Relaxed structures from a DFT study of S at the coincidence interface of Mo(001) with TiN(001)

They can include metastable forms and reference structures, such as a clean host or a free molecule. Learned potentials proposed many of the starting structures, and made any amorphous part.

A slab (Mo74N36Ti36), relaxed in r2SCAN with the first 26 atoms held:
146
Lattice="6.3013 6.3013 0 -6.3013 6.3013 0 0 0 35.49" pbc="T T F"
Ti 0.128 2.231 12.841
N -2.032 6.373 12.768
Ti 2.118 4.221 12.874
Ti 0.077 6.375 12.884
Ti -2.03 8.482 12.884
Ti 2.101 8.51 12.869
Ti 0.106 10.506 12.869
Ti -2.035 4.213 12.968
N -4.114 4.291 12.956
N 0.045 4.298 12.969
N 4.235 4.281 12.975
N 2.178 6.338 12.975
Ti -4.191 6.37 12.968
Ti 4.269 6.372 12.971
N 0.043 8.448 12.971
N -4.107 8.45 12.969
N 0.029 0.049 13.082
N -2.054 2.132 13.082
Mo -3.588 4.816 15.112
Mo -0.289 4.812 15.117
Mo 2.977 5.08 15.126
Mo -3.592 8.115 15.117
Mo -0.277 8.128 15.126
Mo -0.518 1.585 15.201
Mo 3.044 7.966 15.172
Mo -0.438 11.449 15.172
N 0.052 2.155 6.526
N -2.043 4.258 6.495
N 2.16 4.263 6.509
N -4.146 6.361 6.495
N 0.057 6.361 6.499
N 4.257 6.361 6.512
N -2.044 8.462 6.498
N 2.162 8.458 6.517
N 0.052 10.566 6.517
Ti 0.056 0.06 6.684
Ti -2.044 2.162 6.684
Ti 2.158 2.159 6.675
Ti -4.143 4.263 6.677
Ti 0.055 4.263 6.675
Ti 4.256 4.261 6.678
Ti -2.044 6.362 6.652
Ti 2.158 6.361 6.679
Ti 0.055 8.461 6.673
N -2.045 6.361 8.646
N 0.056 0.06 8.691
N -2.043 2.16 8.691
Ti 0.06 2.164 8.717
N 2.158 2.157 8.674
N -4.142 4.264 8.68
Ti -2.045 4.257 8.668
N 0.053 4.262 8.674
Ti 2.15 4.254 8.69
N 4.258 4.261 8.678
Ti -4.149 6.361 8.668
Ti 0.061 6.362 8.676
N 2.157 6.363 8.679
Ti 4.259 6.363 8.692
Ti -2.043 8.465 8.676
N 0.055 8.46 8.669
Ti 2.152 8.468 8.702
Ti 0.062 10.557 8.701
Ti 0.039 0.058 10.831
Ti -2.046 2.143 10.833
N 0.057 2.161 10.809
N -2.043 4.249 10.832
Ti -4.121 4.285 10.791
Ti 0.038 4.279 10.782
N 2.155 4.259 10.808
Ti 4.254 4.294 10.809
Ti -2.057 6.348 10.798
N -4.156 6.362 10.831
N 0.064 6.363 10.81
Ti 2.19 6.358 10.807
Ti -4.126 8.443 10.782
N -2.042 8.47 10.81
Ti 0.046 8.452 10.769
N 2.158 8.463 10.813
N 0.058 10.563 10.813
N 4.263 6.367 10.853
Mo 1.241 3.343 16.614
Mo -1.913 6.487 16.564
Mo 1.224 6.494 16.614
Mo -1.907 9.624 16.61
Mo 1.232 9.632 16.625
Mo -1.909 3.362 16.653
Mo -5.04 6.492 16.652
Mo 4.383 6.483 16.807
Mo -3.481 4.916 18.234
Mo -0.338 4.922 18.23
Mo 2.801 4.898 18.233
Mo -3.475 8.06 18.231
Mo -0.344 8.053 18.227
Mo 2.794 8.07 18.247
Mo -0.328 11.193 18.25
Mo -0.326 1.77 18.259
Mo -1.912 3.34 19.804
Mo 1.239 3.332 19.793
Mo -5.055 6.481 19.8
Mo -1.913 6.483 19.769
Mo 1.23 6.479 19.797
Mo -1.916 9.625 19.788
Mo 1.237 9.632 19.807
Mo 4.389 6.48 19.855
Mo -0.337 1.754 21.393
Mo -3.487 4.903 21.382
Mo -0.338 4.905 21.38
Mo 2.811 4.901 21.385
Mo -3.487 8.053 21.384
Mo -0.342 8.053 21.375
Mo 2.813 8.054 21.384
Mo -0.337 11.202 21.39
Mo 1.237 3.327 22.943
Mo -5.065 6.474 22.945
Mo -1.915 3.324 22.96
Mo -1.913 6.475 22.95
Mo 1.238 6.479 22.977
Mo 4.387 6.475 22.976
Mo -1.913 9.627 22.954
Mo 1.237 9.623 22.98
Mo -0.359 1.749 24.528
Mo -3.485 4.883 24.528
Mo -0.342 4.916 24.527
Mo 2.813 4.912 24.526
Mo -3.465 8.047 24.528
Mo -0.329 8.048 24.511
Mo 2.801 8.049 24.512
Mo -0.341 11.183 24.527
Mo -1.935 3.312 26.143
Mo 1.238 3.332 26.066
Mo -5.064 6.46 26.066
Mo -1.894 6.481 26.139
Mo 4.365 6.481 26.144
Mo -1.891 9.612 26.137
Mo 1.236 6.489 26.177
Mo 1.237 9.605 26.179
Mo -0.469 8.046 27.527
Mo 2.929 8.047 27.524
Mo -0.248 1.749 27.649
Mo -0.272 4.806 27.593
Mo 2.742 4.794 27.595
Mo -3.555 4.99 27.595
Mo -3.574 8.045 27.648
Mo -0.27 11.294 27.596
Mo 1.235 3.336 28.992
Mo -5.063 6.456 28.99
